Relaxed structures: R32 Ni3Se2(10-11) on P6/mmm MgB2(10-11)

3 cells of Ni3Se2(10-11) on 4 of MgB2(10-11), with [1-210] along [1-210]; the film is strained by +2.9% and −0.7% in the plane and −0.9% along its normal. The learned potential PET-MAD placed the film on the substrate, for up to three pairs of terminations. DFT then relaxed up to 6 Å on each side of the interface, with the rest of the substrate held and the rest of the film rigid, and the same atoms of each slab alone.

The interface (48 B, 24 Mg, 27 Ni and 18 Se atoms), relaxed in r2SCAN+rVV10:
117
Lattice="6.135 0 0 -3.0675 8.7744 0 0 0 38.4" pbc="T T F"
B 0.001 2.808 7.529
B 3.069 2.808 7.529
B -1.533 7.195 7.529
B 1.535 7.195 7.529
Mg 1.53 0.82 7.659
Mg 4.597 0.82 7.659
Mg -0.004 5.207 7.659
Mg 3.063 5.207 7.659
B 1.534 3.257 7.87
B 4.602 3.257 7.87
B 0 7.644 7.87
B 3.068 7.644 7.87
B 1.534 4.335 9.443
B 4.602 4.335 9.443
B 0 8.723 9.443
B 3.068 8.723 9.443
Mg -0.002 2.359 9.883
Mg 3.066 2.359 9.883
Mg -1.535 6.746 9.883
Mg 1.532 6.746 9.883
B 1.534 0.418 10.124
B 4.601 0.418 10.124
B 0 4.805 10.124
B 3.067 4.805 10.124
B 1.534 1.482 11.554
B 4.602 1.482 11.554
B 0 5.869 11.554
B 3.068 5.869 11.554
Mg 1.532 3.953 11.92
Mg 4.599 3.953 11.92
Mg -0.002 8.34 11.92
Mg 3.066 8.34 11.92
B 0 2.023 12.248
B 3.068 2.023 12.248
B -1.534 6.41 12.248
B 1.534 6.41 12.248
B 0 3.095 13.658
B 3.068 3.095 13.658
B -1.534 7.483 13.658
B 1.534 7.483 13.658
Mg 1.529 1.172 14.009
Mg 4.598 1.178 14.017
Mg 3.065 5.549 14.011
Mg -0.004 5.553 14.02
B 1.517 3.625 14.382
B 4.594 3.63 14.38
B -0.007 8.025 14.378
B 3.055 8.027 14.38
B -0.005 0.314 15.782
B 3.073 0.314 15.761
B -1.521 4.694 15.806
B 1.535 4.695 15.816
Mg -0.004 2.775 16.135
Mg 3.064 2.775 16.138
Mg -1.537 7.165 16.079
Mg 1.538 7.159 16.108
B 1.518 0.847 16.483
B 4.594 0.845 16.477
B -0.018 5.187 16.504
B 3.069 5.229 16.471
B 1.523 1.856 17.923
B 4.583 1.925 17.938
B 3.079 6.33 17.869
B 0.042 6.303 18.025
Mg 0.012 8.746 18.13
Mg 1.551 4.389 18.283
Mg 3.06 8.719 18.338
Mg 4.554 4.306 18.39
B -1.526 6.663 18.434
B -0.007 2.284 18.57
B 3.032 2.376 18.639
B 1.566 6.78 18.59
Ni 4.443 1.488 19.974
Ni -0.671 6.348 20.234
Ni 2.729 3.398 20.449
Se 0.353 3.01 20.484
Ni 1.816 7.598 20.494
Se 3.203 5.709 20.707
Se -0.188 8.677 20.65
Ni -1.32 4.206 21.509
Ni 1.532 1.38 21.684
Ni 5.404 2.002 22.461
Se 0.158 5.676 22.547
Se 3.046 8.585 22.456
Se 3.232 2.705 22.697
Ni 2.437 4.892 22.653
Ni -0.786 7.832 22.653
Ni 5.468 0.549 24.618
Se 0.117 2.796 24.616
Se 0.111 8.649 24.648
Ni 2.402 3.49 24.707
Se 3.197 5.753 24.653
Ni -0.656 6.391 24.656
Ni 1.604 1.297 25.69
Ni -1.464 4.222 25.69
Ni 1.604 7.147 25.69
Ni -0.659 2.022 26.724
Se 3.196 2.691 26.735
Ni 2.409 4.947 26.724
Se 0.128 5.616 26.735
Ni -0.659 7.872 26.724
Se -2.939 8.54 26.735
Ni 5.495 0.53 28.771
Se 0.102 2.845 28.768
Ni 2.428 3.455 28.771
Se 3.17 5.77 28.768
Ni -0.64 6.38 28.771
Se 0.102 8.695 28.768
Ni 1.569 1.348 29.863
Ni 4.637 4.273 29.863
Ni 1.569 7.198 29.863
Ni 5.287 2.017 30.697
Ni 2.22 4.942 30.697
Ni -0.848 7.867 30.697
Se 3.127 2.814 30.976
Se 0.059 5.739 30.976
Se -3.008 8.663 30.976

The strained slab of R32 Ni3Se2(10-11) alone (27 Ni and 18 Se atoms), relaxed in r2SCAN+rVV10:
45
Lattice="6.135 0 0 -3.0675 8.7744 0 0 0 24" pbc="T T F"
Se 0.027 2.664 6.728
Se 3.094 5.589 6.728
Se 0.027 8.513 6.728
Ni 5.279 0.519 6.982
Ni 2.212 3.444 6.982
Ni -0.856 6.368 6.982
Ni 1.544 1.207 7.825
Ni 4.612 4.132 7.825
Ni 1.544 7.056 7.825
Ni -0.68 2.005 8.91
Se 3.152 2.627 8.922
Ni 2.387 4.93 8.91
Se 0.085 5.552 8.922
Ni -0.68 7.855 8.91
Se 3.152 8.477 8.922
Ni 5.458 0.54 10.97
Se 0.106 2.79 10.956
Ni 2.391 3.465 10.97
Se 3.174 5.714 10.955
Ni -0.677 6.389 10.97
Se 0.106 8.639 10.955
Ni 1.588 1.279 12.005
Ni 4.655 4.204 12.005
Ni 1.587 7.129 12.005
Ni -0.675 2.004 13.039
Se 3.179 2.673 13.05
Ni 2.392 4.929 13.039
Se 0.111 5.598 13.05
Ni -0.675 7.854 13.039
Se -2.956 8.522 13.05
Ni 5.479 0.512 15.086
Se 0.086 2.827 15.083
Ni 2.411 3.437 15.086
Se 3.153 5.752 15.083
Ni -0.656 6.362 15.086
Se 0.086 8.677 15.083
Ni 1.553 1.33 16.178
Ni 4.62 4.255 16.178
Ni 1.553 7.18 16.178
Ni 5.271 1.999 17.012
Ni 2.203 4.924 17.012
Ni -0.864 7.849 17.012
Se 3.11 2.796 17.291
Se 0.043 5.721 17.291
Se 3.11 8.645 17.291
